Relaxed structures: Fm-3m Co2MnSi(110) on Pn-3m SiC2N4(110)

3 cells of Co2MnSi(110) on 1 of SiC2N4(110), with [1-1-2] along [001]; the film is strained by −2.7% and −2.7% in the plane and +3.0% along its normal. The learned potential PET-MAD placed the film on the substrate, for up to three pairs of terminations. DFT then relaxed up to 6 Å on each side of the interface, with the rest of the substrate held and the rest of the film rigid, and the same atoms of each slab alone.

The slab of Pn-3m SiC2N4(110) alone (16 C, 32 N and 8 Si atoms), relaxed in r2SCAN+rVV10:
56
Lattice="6.6394 0 0 0 9.3895 0 0 0 32" pbc="T T F"
N 1.834 4.974 6.847
C 1.459 5.056 7.964
N 1.134 5.14 9.189
N 4.663 1.501 10.07
C 5.068 2.673 10.186
N 5.458 6.465 10.209
N 5.552 3.739 10.257
Si 6.593 5.148 10.293
C 4.733 7.362 10.423
N 3.877 8.237 10.668
Si 3.689 0.442 10.822
N 2.428 1.003 11.723
N 0.524 5.235 11.883
C 1.696 0.453 12.546
C 1.457 4.982 12.609
N 0.966 0 13.354
N 2.354 4.695 13.354
Si 0 0 14.72
N 5.674 1.366 14.72
C 4.98 2.347 14.72
N 4.286 3.329 14.72
Si 3.32 4.695 14.72
N 4.286 6.061 14.72
C 4.98 7.042 14.72
N 5.674 8.024 14.72
N 0.966 0 16.086
N 2.354 4.695 16.086
C 1.66 0 17.068
C 1.66 4.695 17.068
N 2.354 0 18.049
N 0.966 4.695 18.049
Si 3.32 0 19.415
N 4.286 1.366 19.415
C 4.98 2.347 19.415
N 5.674 3.329 19.415
Si 0 4.695 19.415
N 5.674 6.061 19.415
C 4.98 7.042 19.415
N 4.286 8.024 19.415
N 0.979 4.705 20.794
N 2.359 9.366 20.791
C 1.416 0.199 21.5
C 1.736 5.332 21.487
N 0.449 0.353 22.204
N 2.505 5.949 22.197
N 5.017 2.02 23.087
C 4.85 3.219 23.14
N 4.683 4.42 23.152
Si 6.301 0.995 23.543
Si 3.357 5.411 23.567
C 1.517 3.185 24.236
N 4.105 6.893 24.182
C 4.798 7.916 24.163
N 5.484 8.938 24.2
N 0.83 2.157 24.254
N 2.209 4.206 24.279

The strained slab of Fm-3m Co2MnSi(110) alone (36 Co, 18 Mn and 18 Si atoms), relaxed in r2SCAN+rVV10:
72
Lattice="6.6394 0 0 0 9.3895 0 0 0 24" pbc="T T F"
Mn 2.591 2.158 6.889
Mn 4.804 5.288 6.889
Mn 0.378 8.417 6.889
Co 0.319 1.416 7.048
Co 4.862 2.899 7.048
Co 2.533 4.546 7.048
Co 0.436 6.029 7.048
Co 4.746 7.676 7.048
Co 2.649 9.159 7.048
Si 4.804 0.593 7.078
Si 0.378 3.723 7.078
Si 2.591 6.853 7.078
Si 1.484 0.593 8.972
Co 3.677 1.391 9.016
Mn 5.91 2.158 9.04
Co 1.504 2.925 9.016
Si 3.697 3.723 8.972
Co 5.891 4.521 9.016
Mn 1.484 5.288 9.04
Co 3.717 6.055 9.016
Si 5.91 6.853 8.972
Co 1.464 7.651 9.016
Mn 3.697 8.418 9.04
Co 5.93 9.184 9.016
Si 4.804 0.593 11.006
Co 0.373 1.38 11.019
Mn 2.591 2.158 11.02
Co 4.808 2.936 11.02
Si 0.378 3.723 11.006
Co 2.587 4.51 11.019
Mn 4.804 5.288 11.02
Co 0.382 6.066 11.02
Si 2.591 6.853 11.006
Co 4.8 7.639 11.019
Mn 0.378 8.418 11.02
Co 2.595 9.196 11.02
Si 1.484 0.593 13.015
Co 3.697 1.375 13.015
Mn 5.91 2.158 13.015
Co 1.484 2.94 13.015
Si 3.697 3.723 13.015
Co 5.91 4.505 13.015
Mn 1.484 5.288 13.015
Co 3.697 6.07 13.015
Si 5.91 6.853 13.015
Co 1.484 7.635 13.015
Mn 3.697 8.418 13.015
Co 5.91 9.2 13.015
Si 4.804 0.593 15.044
Co 0.378 1.375 15.044
Mn 2.591 2.158 15.044
Co 4.804 2.94 15.044
Si 0.378 3.723 15.044
Co 2.591 4.505 15.044
Mn 4.804 5.288 15.044
Co 0.378 6.07 15.044
Si 2.591 6.853 15.044
Co 4.804 7.635 15.044
Mn 0.378 8.418 15.044
Co 2.591 9.2 15.044
Si 1.484 0.593 17.074
Co 3.697 1.375 17.074
Mn 5.91 2.158 17.074
Co 1.484 2.94 17.074
Si 3.697 3.723 17.074
Co 5.91 4.505 17.074
Mn 1.484 5.288 17.074
Co 3.697 6.07 17.074
Si 5.91 6.853 17.074
Co 1.484 7.635 17.074
Mn 3.697 8.418 17.074
Co 5.91 9.2 17.074
